Relaxed structures: Fm-3m YP(100) on F-43m CdTe(100)

5 cells of YP(100) on 4 of CdTe(100), with [031] along [01-1]; the film is strained by +3.0% and +3.0% in the plane and −0.6% along its normal. The learned potential PET-MAD placed the film on the substrate, for up to three pairs of terminations. DFT then relaxed up to 6 Å on each side of the interface, with the rest of the substrate held and the rest of the film rigid, and the same atoms of each slab alone.

The interface (28 Cd, 25 P, 28 Te and 25 Y atoms), relaxed in r2SCAN+rVV10:
106
Lattice="0 9.2304 0 -9.2304 0 0 0 0 48" pbc="T T F"
Cd -6.926 2.304 6.921
Cd -2.311 6.919 6.921
Te -4.296 2.308 6.952
Te -0.323 2.311 6.956
Te -8.912 6.923 6.952
Te -4.938 6.926 6.956
Cd -4.615 0.003 8.636
Cd 0 0.001 8.633
Cd -4.615 4.616 8.633
Cd 0 4.618 8.636
Te -6.925 0.015 10.283
Te -6.922 4.602 10.283
Te -2.309 4.63 10.283
Te -2.307 9.217 10.283
Cd -6.923 2.308 11.908
Cd -2.308 2.308 11.908
Cd -6.923 6.923 11.908
Cd -2.308 6.923 11.908
Te -4.615 2.308 13.54
Te 0 2.308 13.54
Te -4.615 6.923 13.54
Te 0 6.923 13.54
Cd -4.615 0 15.171
Cd 0 0 15.171
Cd -4.615 4.615 15.171
Cd 0 4.615 15.171
Te -6.923 0 16.803
Te -2.308 0 16.803
Te -6.923 4.615 16.803
Te -2.308 4.615 16.803
Cd -6.923 2.308 18.435
Cd -2.308 2.308 18.435
Cd -6.923 6.923 18.435
Cd -2.308 6.923 18.435
Te -4.615 2.308 20.067
Te 0 2.308 20.067
Te -4.615 6.923 20.067
Te 0 6.923 20.067
Cd -4.615 0 21.698
Cd 0 0 21.698
Cd -4.615 4.615 21.698
Cd 0 4.615 21.698
Te -2.32 0.071 23.314
Te -6.931 4.556 23.277
Te -6.91 9.102 23.292
Te -2.305 4.665 23.402
Cd -7.165 2.198 24.823
Cd -2.61 2.347 25.047
Cd -6.615 6.799 24.964
Cd -2.061 7.041 25.008
Te -0.246 1.583 26.472
Te -5.033 2.869 26.582
Te -8.869 6.764 26.634
Te -4.355 7.142 26.663
Cd -8.777 4.101 27.327
Cd -5.619 0.293 27.395
P -6.75 9.205 29.705
Y -0.37 0.881 29.755
P -3.049 1.779 29.808
Y -5.744 2.776 29.84
P -8.598 3.693 29.837
Y -7.725 6.441 29.817
P -4.938 5.459 29.891
P -1.272 7.325 29.856
Y -3.927 8.156 29.891
Y -2.221 4.584 29.957
P -0.274 0.892 32.581
Y -3.064 1.783 32.618
P -5.844 2.714 32.621
Y -8.597 3.648 32.638
P -2.138 4.562 32.648
Y -4.939 5.501 32.649
P -7.69 6.446 32.607
Y -1.206 7.356 32.632
P -4.005 8.264 32.642
Y -6.75 9.206 32.603
Y -0.298 0.884 35.436
P -3.067 1.807 35.436
Y -5.836 2.73 35.436
P -8.605 3.653 35.436
Y -2.144 4.576 35.436
P -4.913 5.5 35.436
Y -7.682 6.423 35.436
P -1.221 7.346 35.436
Y -3.99 8.269 35.436
P -6.759 9.192 35.436
P -0.299 0.884 38.237
P -5.837 2.73 38.237
P -2.145 4.577 38.237
P -7.684 6.423 38.237
P -3.991 8.269 38.237
Y -3.064 1.807 38.269
Y -8.603 3.654 38.269
Y -4.911 5.5 38.269
Y -1.218 7.346 38.269
Y -6.757 9.192 38.269
Y -0.296 0.884 40.967
Y -5.834 2.73 40.967
Y -2.142 4.576 40.967
Y -7.681 6.422 40.967
Y -3.988 8.268 40.967
P -3.063 1.808 41.088
P -8.601 3.654 41.088
P -4.909 5.5 41.088
P -1.217 7.346 41.088
P -6.755 9.192 41.088

The strained slab of Fm-3m YP(100) alone (25 P and 25 Y atoms), relaxed in r2SCAN+rVV10:
50
Lattice="0 9.2304 0 -9.2304 0 0 0 0 25.6" pbc="T T F"
P -3.072 1.802 7.149
P -8.611 3.648 7.149
P -4.918 5.495 7.149
P -1.226 7.341 7.149
P -6.764 9.187 7.149
Y -0.304 0.879 7.272
Y -5.842 2.725 7.272
Y -2.15 4.571 7.272
Y -7.688 6.417 7.272
Y -3.996 8.264 7.272
P -0.304 0.879 9.996
Y -3.073 1.802 9.978
P -5.842 2.725 9.996
Y -8.611 3.648 9.978
P -2.15 4.572 9.996
Y -4.919 5.494 9.978
P -7.688 6.418 9.996
Y -1.227 7.34 9.978
P -3.996 8.264 9.996
Y -6.765 9.187 9.978
Y -0.304 0.88 12.8
P -3.073 1.803 12.8
Y -5.842 2.726 12.8
P -8.611 3.649 12.8
Y -2.15 4.572 12.8
P -4.919 5.495 12.8
Y -7.688 6.418 12.8
P -1.227 7.341 12.8
Y -3.996 8.264 12.8
P -6.765 9.187 12.8
P -0.305 0.88 15.602
Y -3.07 1.803 15.633
P -5.843 2.726 15.602
Y -8.609 3.649 15.633
P -2.151 4.572 15.602
Y -4.917 5.495 15.633
P -7.69 6.418 15.602
Y -1.224 7.341 15.633
P -3.997 8.264 15.602
Y -6.763 9.187 15.633
Y -0.302 0.879 18.331
Y -5.84 2.725 18.331
Y -2.148 4.571 18.331
Y -7.687 6.418 18.331
Y -3.994 8.264 18.331
P -3.069 1.803 18.453
P -8.607 3.649 18.453
P -4.915 5.495 18.453
P -1.223 7.341 18.453
P -6.761 9.187 18.453

The interface (28 Cd, 25 P, 28 Te and 25 Y atoms), relaxed in r2SCAN+rVV10:
106
Lattice="0 9.2304 0 -9.2304 0 0 0 0 50.4" pbc="T T F"
Te -0.024 2.299 6.524
Te -4.64 6.915 6.524
Cd -9.229 0.595 8.594
Cd -9.217 4.02 8.585
Cd -4.614 5.21 8.594
Cd -4.602 8.635 8.585
Te -6.919 0.006 10.108
Te -2.306 0.007 10.12
Te -6.921 4.622 10.12
Te -2.304 4.622 10.108
Cd -6.899 2.311 11.764
Cd -2.329 2.32 11.766
Cd -6.945 6.935 11.766
Cd -2.283 6.926 11.764
Te -4.615 2.308 13.386
Te 0 2.308 13.386
Te -4.615 6.923 13.386
Te 0 6.923 13.386
Cd -4.615 0 15.018
Cd 0 0 15.018
Cd -4.615 4.615 15.018
Cd 0 4.615 15.018
Te -6.923 0 16.649
Te -2.308 0 16.649
Te -6.923 4.615 16.649
Te -2.308 4.615 16.649
Cd -6.923 2.308 18.281
Cd -2.308 2.308 18.281
Cd -6.923 6.923 18.281
Cd -2.308 6.923 18.281
Te -4.615 2.308 19.913
Te 0 2.308 19.913
Te -4.615 6.923 19.913
Te 0 6.923 19.913
Cd -4.615 0 21.545
Cd 0 0 21.545
Cd -4.615 4.615 21.545
Cd 0 4.615 21.545
Te -6.923 0 23.176
Te -2.308 0 23.176
Te -6.923 4.615 23.176
Te -2.308 4.615 23.176
Cd -7.002 2.33 24.82
Cd -2.158 2.281 24.842
Cd -6.965 6.909 24.77
Cd -2.178 6.945 24.798
Te -4.618 7.189 26.384
Te -9.172 1.91 26.549
Te -4.601 2.419 26.504
Te -9.166 7.126 26.462
Cd -0.193 4.513 27.231
Cd -4.014 4.873 27.748
Cd -5.657 0.177 27.899
Te -1.853 4.97 29.495
Cd -0.494 7.402 29.918
Te -7.472 8.999 29.913
P -7.624 4.425 32.489
P -0.337 8.063 32.514
P -5.691 0.804 32.637
Y -8.512 1.671 32.556
P -2.086 2.514 32.573
Y -1.218 5.252 32.631
P -3.973 6.284 32.554
Y -6.66 7.201 32.559
Y -4.848 3.501 32.682
Y -3.061 9.056 32.707
P -8.554 1.634 35.344
Y -7.636 4.426 35.346
Y -5.806 0.726 35.385
Y -2.084 2.561 35.374
P -4.867 3.513 35.4
P -1.175 5.333 35.384
Y -3.95 6.263 35.371
P -6.733 7.195 35.353
Y -0.247 8.098 35.369
P -3.007 9.022 35.412
P -5.791 0.725 38.186
Y -8.56 1.648 38.186
P -2.099 2.571 38.186
Y -4.868 3.494 38.186
P -7.637 4.417 38.186
Y -1.175 5.34 38.186
P -3.945 6.263 38.186
Y -6.714 7.186 38.186
P -0.252 8.109 38.186
Y -3.022 9.032 38.186
Y -5.788 0.725 41.019
P -8.561 1.648 40.988
Y -2.096 2.571 41.019
P -4.869 3.494 40.988
Y -7.634 4.417 41.019
P -1.177 5.34 40.988
Y -3.942 6.263 41.019
P -6.715 7.186 40.988
Y -0.25 8.109 41.019
P -3.023 9.032 40.988
Y -8.558 1.647 43.717
Y -4.866 3.493 43.717
Y -1.174 5.339 43.717
Y -6.712 7.185 43.717
Y -3.02 9.031 43.717
P -5.787 0.725 43.839
P -2.094 2.571 43.839
P -7.633 4.417 43.839
P -3.941 6.263 43.839
P -0.248 8.109 43.839
